Relaxed structures: Pnma BaCu2S2(100) on I4/mcm Ba3SiO5(112)

2 cells of BaCu2S2(100) on 1 of Ba3SiO5(112), with [010] along [11-1]; the film is strained by −0.6% and −5.0% in the plane and +3.1% along its normal. The learned potential PET-MAD placed the film on the substrate, for up to three pairs of terminations. DFT then relaxed up to 6 Å on each side of the interface, with the rest of the substrate held and the rest of the film rigid, and the same atoms of each slab alone.

The interface (50 Ba, 40 Cu, 50 O, 40 S and 10 Si atoms), relaxed in r2SCAN+rVV10:
190
Lattice="7.6082 0 0 0 10.2555 0 0 0 56" pbc="T T F"
Ba 6.885 0.659 6.793
Ba 4.019 5.112 6.95
O 4.858 2.615 6.989
Ba 0.96 7.552 7.932
O 6.074 8.958 7.897
O 6.083 6.344 8.046
O 3.689 7.572 8.066
O 1.861 5.057 8.207
O 1.148 0.052 8.252
Si 5.267 7.684 8.498
Si 5.233 2.584 8.568
Ba 1.876 2.54 8.835
O 6.857 2.461 8.752
O 4.534 1.314 9.327
O 4.634 3.926 9.295
O 5.251 7.791 10.142
Ba 3.133 9.604 10.188
Ba 6.911 5.059 10.334
Ba 3.138 5.839 10.405
Ba 6.909 10.253 10.411
O 0.89 7.673 10.574
O 1.75 1.252 11.53
O 1.756 3.869 11.527
Ba 4.349 2.553 11.755
O 7.036 2.576 11.94
O 4.848 0 12.222
Si 1.044 2.564 12.222
O 4.848 5.128 12.222
Si 1.044 7.692 12.222
O 2.656 7.692 12.529
Ba 5.32 7.692 12.739
O 0.318 6.378 12.885
O 0.318 9.005 12.885
O 1.203 2.564 13.855
Ba 2.772 0 14.116
Ba 6.576 0.7 14.116
Ba 6.576 4.428 14.116
Ba 2.772 5.128 14.116
O 4.342 2.564 14.377
O 5.227 6.378 15.347
O 5.227 9.005 15.347
Ba 0.225 7.692 15.493
O 2.888 7.692 15.703
O 0.696 0 16.01
Si 4.5 2.564 16.01
O 0.696 5.128 16.01
Si 4.5 7.692 16.01
O 6.112 2.564 16.318
Ba 1.168 2.564 16.527
O 3.773 1.25 16.673
O 3.773 3.877 16.673
O 4.659 7.692 17.644
Ba 6.228 0 17.904
Ba 6.228 5.128 17.904
Ba 2.424 5.827 17.904
Ba 2.424 9.556 17.904
O 0.19 7.692 18.165
O 1.075 1.25 19.135
O 1.075 3.877 19.135
Ba 3.681 2.564 19.281
O 6.344 2.564 19.491
O 4.189 5.176 19.739
Si 0.346 2.555 19.801
Si 0.359 7.72 19.802
O 4.15 0.011 19.863
O 1.97 7.743 20.103
Ba 4.643 7.721 20.308
O 7.286 6.408 20.51
O 7.218 9.013 20.483
O 0.501 2.557 21.44
Ba 5.933 4.436 21.61
Ba 2.169 5.157 21.619
Ba 2.016 10.204 21.72
O 3.69 2.869 21.77
Ba 5.768 0.662 21.852
O 4.565 6.341 22.743
Ba 7.155 7.637 23.078
O 4.35 8.928 23.062
Si 3.764 2.722 23.401
O 2.152 7.37 23.38
Si 3.769 7.49 23.597
O 5.368 2.781 23.722
O 7.593 10.143 23.657
O 3.04 1.319 23.767
Ba 0.502 2.56 24.067
O 2.964 3.977 24.082
O 7.489 5.216 24.054
O 4.085 7.292 25.198
Ba 5.383 4.908 25.427
Ba 1.818 5.661 25.64
Ba 3.78 10.062 25.664
Ba 7.535 10.014 26.129
S 1.839 1.966 26.91
S 5.638 1.977 26.875
Cu 3.73 2.914 27.539
Cu 7.54 2.929 27.518
Cu 3.818 7.249 27.745
Cu 7.51 7.266 27.947
S 1.87 8.413 27.945
S 5.646 8.5 28.067
S 7.526 5.036 28.329
S 3.724 5.021 28.381
Cu 1.87 0.418 28.726
Cu 5.614 0.494 28.74
Cu 5.617 6.135 29.15
Cu 1.848 6.181 29.151
S 3.73 1.105 29.888
S 7.556 1.096 29.87
Ba 1.834 3.35 30.531
Ba 5.643 3.337 30.551
Ba 3.742 8.51 30.746
Ba 7.541 8.528 30.804
S 1.836 6.256 31.504
S 5.641 6.251 31.508
Cu 3.741 1.034 32.237
Cu 7.545 1.034 32.237
Cu 3.739 5.472 32.536
Cu 7.543 5.472 32.536
S 1.838 10.044 32.845
S 5.642 10.044 32.845
S 3.737 3.241 33.211
S 7.541 3.241 33.211
Cu 1.836 7.814 33.52
Cu 5.64 7.814 33.52
Cu 1.836 1.995 33.819
Cu 5.64 1.995 33.819
S 3.738 7.011 34.542
S 7.542 7.011 34.542
Ba 1.837 4.794 35.344
Ba 5.641 4.794 35.344
Ba 3.74 9.923 35.449
Ba 7.544 9.923 35.449
S 1.836 1.884 36.25
S 5.64 1.884 36.25
Cu 3.737 7.122 36.971
Cu 7.541 7.122 36.971
Cu 3.739 2.689 37.272
Cu 7.543 2.689 37.272
S 1.836 8.369 37.583
S 5.64 8.369 37.583
S 3.74 4.918 37.945
S 7.545 4.918 37.945
Cu 1.837 0.346 38.257
Cu 5.641 0.346 38.257
Cu 1.838 6.161 38.557
Cu 5.642 6.161 38.557
S 3.739 1.149 39.281
S 7.543 1.149 39.281
Ba 1.836 3.364 40.088
Ba 5.64 3.364 40.088
Ba 3.738 8.491 40.18
Ba 7.542 8.491 40.18
S 1.839 6.276 40.986
S 5.643 6.276 40.986
Cu 3.741 1.034 41.713
Cu 7.545 1.034 41.713
Cu 3.739 5.472 42.012
Cu 7.543 5.472 42.012
S 1.838 10.044 42.321
S 5.642 10.044 42.321
S 3.737 3.241 42.686
S 7.541 3.241 42.686
Cu 1.836 7.814 42.996
Cu 5.64 7.814 42.996
Cu 1.836 1.995 43.295
Cu 5.64 1.995 43.295
S 3.738 6.993 43.974
S 7.542 6.993 43.974
Ba 1.836 4.78 44.739
Ba 5.64 4.78 44.739
Ba 3.737 9.912 44.988
Ba 7.541 9.912 44.988
S 1.835 1.921 45.651
S 5.639 1.921 45.651
Cu 3.737 7.163 46.322
Cu 7.541 7.163 46.322
Cu 3.737 2.47 46.771
Cu 7.541 2.47 46.771
S 1.836 8.236 47.015
S 5.64 8.236 47.015
S 3.739 4.803 47.584
S 7.543 4.803 47.584
Cu 1.837 6.072 47.635
Cu 5.641 6.072 47.635
Cu 1.836 10.096 48.215
Cu 5.64 10.096 48.215
S 3.738 0.911 48.704
S 7.543 0.911 48.704
Ba 1.835 3.051 49.251
Ba 5.639 3.051 49.251

The strained slab of Pnma BaCu2S2(100) alone (20 Ba, 40 Cu and 40 S atoms), relaxed in r2SCAN+rVV10:
100
Lattice="7.6082 0 0 0 10.2555 0 0 0 36" pbc="T T F"
Ba 3.737 10.238 6.505
Ba 7.541 10.238 6.505
S 1.835 2.116 7.062
S 5.639 2.116 7.063
Cu 3.737 3.165 7.539
Cu 7.542 3.165 7.539
Cu 3.737 7.211 8.138
Cu 7.541 7.211 8.138
S 1.835 8.467 8.177
S 5.639 8.467 8.177
S 3.738 5.041 8.72
S 7.542 5.041 8.72
Cu 1.835 0.497 8.983
Cu 5.639 0.498 8.982
Cu 1.836 6.122 9.413
Cu 5.64 6.122 9.413
S 3.737 1.06 10.096
S 7.542 1.06 10.096
Ba 1.835 3.341 10.766
Ba 5.64 3.341 10.766
Ba 3.738 8.476 11.027
Ba 7.542 8.476 11.027
S 1.836 6.247 11.781
S 5.641 6.246 11.781
Cu 3.74 1.011 12.475
Cu 7.545 1.011 12.475
Cu 3.739 5.449 12.774
Cu 7.543 5.449 12.774
S 1.837 10.021 13.083
S 5.641 10.021 13.083
S 3.737 3.218 13.449
S 7.541 3.218 13.449
Cu 1.835 7.792 13.758
Cu 5.639 7.792 13.758
Cu 1.835 1.972 14.057
Cu 5.639 1.972 14.057
S 3.737 6.988 14.78
S 7.541 6.988 14.78
Ba 1.837 4.771 15.582
Ba 5.641 4.771 15.582
Ba 3.74 9.9 15.687
Ba 7.544 9.9 15.687
S 1.835 1.861 16.488
S 5.639 1.861 16.488
Cu 3.737 7.099 17.209
Cu 7.541 7.099 17.209
Cu 3.739 2.666 17.51
Cu 7.543 2.666 17.51
S 1.835 8.346 17.821
S 5.639 8.346 17.821
S 3.74 4.895 18.183
S 7.544 4.895 18.183
Cu 1.836 0.323 18.495
Cu 5.64 0.323 18.495
Cu 1.838 6.138 18.795
Cu 5.642 6.138 18.795
S 3.739 1.126 19.519
S 7.543 1.126 19.519
Ba 1.836 3.342 20.326
Ba 5.64 3.342 20.326
Ba 3.738 8.468 20.418
Ba 7.542 8.468 20.418
S 1.838 6.253 21.224
S 5.642 6.253 21.224
Cu 3.74 1.011 21.951
Cu 7.545 1.011 21.951
Cu 3.739 5.449 22.25
Cu 7.543 5.449 22.25
S 1.837 10.021 22.559
S 5.641 10.021 22.559
S 3.737 3.218 22.924
S 7.541 3.218 22.924
Cu 1.835 7.792 23.234
Cu 5.639 7.792 23.234
Cu 1.835 1.972 23.533
Cu 5.639 1.972 23.533
S 3.738 6.97 24.212
S 7.542 6.97 24.212
Ba 1.836 4.757 24.977
Ba 5.64 4.757 24.977
Ba 3.737 9.889 25.225
Ba 7.541 9.889 25.225
S 1.834 1.898 25.889
S 5.638 1.898 25.889
Cu 3.737 7.14 26.56
Cu 7.541 7.14 26.56
Cu 3.737 2.447 27.009
Cu 7.541 2.447 27.009
S 1.836 8.213 27.253
S 5.64 8.213 27.253
S 3.738 4.781 27.822
S 7.542 4.781 27.822
Cu 1.836 6.049 27.873
Cu 5.64 6.049 27.873
Cu 1.836 10.073 28.453
Cu 5.64 10.073 28.453
S 3.738 0.888 28.942
S 7.542 0.888 28.942
Ba 1.834 3.029 29.489
Ba 5.638 3.029 29.489

The interface (50 Ba, 40 Cu, 50 O, 40 S and 10 Si atoms), relaxed in r2SCAN+rVV10:
190
Lattice="7.6082 0 0 0 10.2555 0 0 0 56" pbc="T T F"
Ba 6.885 0.659 6.592
Ba 4.019 5.112 6.749
O 4.858 2.615 6.788
Ba 0.96 7.552 7.731
O 6.074 8.958 7.696
O 6.083 6.344 7.845
O 3.689 7.572 7.864
O 1.861 5.057 8.006
O 1.148 0.052 8.051
Si 5.267 7.684 8.297
Si 5.233 2.584 8.367
Ba 1.876 2.54 8.634
O 6.857 2.461 8.551
O 4.534 1.314 9.126
O 4.634 3.926 9.094
O 5.251 7.791 9.941
Ba 3.133 9.604 9.987
Ba 6.911 5.059 10.133
Ba 3.138 5.839 10.204
Ba 6.909 10.253 10.21
O 0.89 7.673 10.373
O 1.75 1.252 11.329
O 1.756 3.869 11.326
Ba 4.349 2.553 11.554
O 7.036 2.576 11.739
O 4.848 0 12.021
Si 1.044 2.564 12.021
O 4.848 5.128 12.021
Si 1.044 7.692 12.021
O 2.656 7.692 12.329
Ba 5.32 7.692 12.538
O 0.318 6.378 12.684
O 0.318 9.005 12.684
O 1.203 2.564 13.655
Ba 2.772 0 13.915
Ba 6.576 0.7 13.915
Ba 6.576 4.428 13.915
Ba 2.772 5.128 13.915
O 4.342 2.564 14.176
O 5.227 6.378 15.146
O 5.227 9.005 15.146
Ba 0.225 7.692 15.292
O 2.888 7.692 15.502
O 0.696 0 15.809
Si 4.5 2.564 15.809
O 0.696 5.128 15.809
Si 4.5 7.692 15.809
O 6.112 2.564 16.117
Ba 1.168 2.564 16.326
O 3.773 1.25 16.472
O 3.773 3.877 16.472
O 4.659 7.692 17.443
Ba 6.228 0 17.703
Ba 6.228 5.128 17.703
Ba 2.424 5.827 17.703
Ba 2.424 9.556 17.703
O 0.19 7.692 17.964
O 1.075 1.25 18.934
O 1.075 3.877 18.934
Ba 3.681 2.564 19.081
O 6.344 2.564 19.29
O 4.146 5.131 19.521
O 4.181 0.017 19.635
Si 0.339 2.559 19.601
Si 0.349 7.695 19.601
O 1.96 7.672 19.912
Ba 4.657 7.668 20.092
O 7.23 6.396 20.28
O 7.26 9.016 20.266
O 0.499 2.559 21.233
Ba 2.016 10.242 21.321
Ba 5.874 4.403 21.387
Ba 2.028 5.137 21.444
Ba 5.885 0.543 21.728
O 3.525 2.962 21.808
O 4.923 8.552 22.584
O 4.215 6.048 22.747
Ba 7.376 7.656 23.042
O 2.371 7.936 23.173
O 3.551 0.847 23.337
Si 3.887 2.424 23.306
O 7.377 5.138 23.45
Si 3.929 7.533 23.359
O 0.417 0.015 23.463
O 5.484 2.69 23.525
Ba 0.479 2.67 23.892
O 3.061 3.232 24.486
Ba 5.16 4.936 24.909
O 4.322 7.536 24.981
Ba 2.315 9.816 24.99
Cu 3.058 2.637 26.367
Cu 3.813 7.485 26.806
Cu 6.817 2.904 27.105
S 4.936 1.716 27.235
S 1.131 1.768 27.232
Cu 6.399 7.37 27.311
Cu 1.297 4.2 27.39
S 6.858 5.213 27.628
S 3.203 5.296 27.63
Cu 4.987 9.746 27.816
Cu 1.084 9.867 28.035
Cu 4.851 3.874 28.282
S 3.03 8.877 28.48
S 6.842 8.958 28.815
Ba 3.015 1.616 29.745
Ba 1.18 6.626 29.656
Ba 6.832 1.624 29.93
Ba 4.878 6.708 29.875
S 4.924 3.808 30.715
S 1.13 3.788 30.795
Cu 6.835 9.017 31.491
Cu 6.829 4.58 31.733
Cu 3.018 9.07 31.659
Cu 3.031 4.534 31.769
S 1.12 0.024 32.019
S 4.924 0.024 32.019
S 3.024 6.829 32.381
S 6.828 6.829 32.381
Cu 1.121 2.256 32.693
Cu 4.925 2.256 32.693
Cu 1.122 8.071 32.992
Cu 4.926 8.071 32.992
S 3.023 3.06 33.717
S 6.827 3.06 33.717
Ba 1.12 5.275 34.523
Ba 4.924 5.275 34.523
Ba 3.022 0.145 34.615
Ba 6.826 0.145 34.615
S 1.123 8.186 35.422
S 4.927 8.186 35.422
Cu 3.025 2.945 36.149
Cu 6.829 2.945 36.149
Cu 3.023 7.383 36.448
Cu 6.827 7.383 36.448
S 1.121 1.699 36.757
S 4.926 1.699 36.757
S 3.021 5.151 37.122
S 6.825 5.151 37.122
Cu 1.119 9.725 37.431
Cu 4.924 9.725 37.431
Cu 1.12 3.906 37.731
Cu 4.924 3.906 37.731
S 3.022 8.921 38.454
S 6.826 8.921 38.454
Ba 1.121 6.704 39.255
Ba 4.925 6.704 39.255
Ba 3.024 1.578 39.36
Ba 6.828 1.578 39.36
S 1.119 3.794 40.161
S 4.924 3.794 40.161
Cu 3.021 9.032 40.883
Cu 6.825 9.032 40.883
Cu 3.023 4.599 41.184
Cu 6.827 4.599 41.184
S 1.12 0.024 41.494
S 4.924 0.024 41.494
S 3.024 6.829 41.857
S 6.828 6.829 41.857
Cu 1.121 2.256 42.169
Cu 4.925 2.256 42.169
Cu 1.122 8.071 42.468
Cu 4.926 8.071 42.468
S 3.023 3.06 43.193
S 6.827 3.06 43.193
Ba 1.12 5.275 43.999
Ba 4.924 5.275 43.999
Ba 3.021 0.146 44.088
Ba 6.825 0.146 44.088
S 1.121 8.185 44.869
S 4.925 8.185 44.869
Cu 3.023 2.93 45.578
Cu 6.827 2.93 45.578
Cu 3.022 7.471 45.934
Cu 6.826 7.471 45.934
S 1.122 1.652 46.22
S 4.926 1.652 46.22
S 3.021 5.152 46.516
S 6.825 5.152 46.516
Cu 1.117 9.643 46.93
Cu 4.921 9.643 46.93
Cu 1.115 3.822 47.227
Cu 4.919 3.822 47.227
S 3.02 8.864 47.999
S 6.824 8.864 47.999
Ba 1.118 6.554 48.611
Ba 4.922 6.554 48.611
Ba 3.02 1.651 48.807
Ba 6.824 1.651 48.807
S 1.117 3.751 49.547
S 4.921 3.751 49.547

The strained slab of Pnma BaCu2S2(100) alone (20 Ba, 40 Cu and 40 S atoms), relaxed in r2SCAN+rVV10:
100
Lattice="7.6082 0 0 0 10.2555 0 0 0 35.84" pbc="T T F"
Cu 6.819 2.847 6.634
Cu 3.016 2.856 6.635
S 1.115 1.714 6.868
S 4.915 1.712 6.869
Cu 3.024 7.234 7.02
Cu 6.811 7.222 7.004
S 3.016 5.098 7.284
S 6.819 5.09 7.28
Cu 1.118 9.844 7.606
Cu 4.914 9.839 7.605
Cu 1.113 3.899 7.917
Cu 4.917 3.899 7.919
S 6.82 8.928 8.343
S 3.015 8.933 8.374
Ba 3.016 1.564 9.49
Ba 6.82 1.556 9.488
Ba 1.11 6.648 9.455
Ba 4.922 6.648 9.46
S 1.113 3.763 10.365
S 4.918 3.763 10.367
Cu 3.015 8.992 11.157
Cu 6.82 8.995 11.189
Cu 3.015 4.501 11.396
Cu 6.82 4.497 11.398
S 1.113 10.228 11.659
S 4.917 10.228 11.659
S 3.018 6.776 12.022
S 6.822 6.776 12.022
Cu 1.114 2.204 12.334
Cu 4.918 2.204 12.334
Cu 1.115 8.019 12.633
Cu 4.92 8.019 12.633
S 3.016 3.007 13.358
S 6.82 3.007 13.358
Ba 1.113 5.223 14.164
Ba 4.917 5.223 14.164
Ba 3.015 0.093 14.256
Ba 6.82 0.093 14.256
S 1.116 8.134 15.062
S 4.92 8.134 15.062
Cu 3.018 2.892 15.789
Cu 6.822 2.892 15.789
Cu 3.017 7.33 16.088
Cu 6.821 7.33 16.088
S 1.115 1.647 16.397
S 4.919 1.647 16.397
S 3.014 5.099 16.763
S 6.818 5.099 16.763
Cu 1.113 9.673 17.072
Cu 4.917 9.673 17.072
Cu 1.113 3.854 17.371
Cu 4.917 3.854 17.371
S 3.015 8.869 18.095
S 6.819 8.869 18.095
Ba 1.114 6.652 18.896
Ba 4.918 6.652 18.896
Ba 3.017 1.526 19.001
Ba 6.821 1.526 19.001
S 1.113 3.742 19.802
S 4.917 3.742 19.802
Cu 3.014 8.98 20.524
Cu 6.818 8.98 20.524
Cu 3.016 4.547 20.824
Cu 6.82 4.547 20.824
S 1.113 10.228 21.135
S 4.917 10.228 21.135
S 3.018 6.776 21.497
S 6.822 6.776 21.497
Cu 1.114 2.204 21.809
Cu 4.918 2.204 21.809
Cu 1.115 8.019 22.109
Cu 4.92 8.019 22.109
S 3.016 3.007 22.834
S 6.82 3.007 22.834
Ba 1.113 5.223 23.64
Ba 4.917 5.223 23.64
Ba 3.015 0.094 23.729
Ba 6.819 0.094 23.729
S 1.114 8.133 24.51
S 4.918 8.133 24.51
Cu 3.016 2.878 25.219
Cu 6.82 2.878 25.219
Cu 3.015 7.418 25.575
Cu 6.819 7.418 25.575
S 1.115 1.6 25.861
S 4.919 1.6 25.861
S 3.014 5.1 26.157
S 6.818 5.1 26.157
Cu 1.11 9.591 26.57
Cu 4.914 9.591 26.57
Cu 1.108 3.77 26.868
Cu 4.912 3.77 26.868
S 3.013 8.812 27.64
S 6.817 8.812 27.64
Ba 1.111 6.502 28.252
Ba 4.915 6.502 28.252
Ba 3.013 1.599 28.448
Ba 6.817 1.599 28.448
S 1.11 3.699 29.188
S 4.914 3.699 29.188
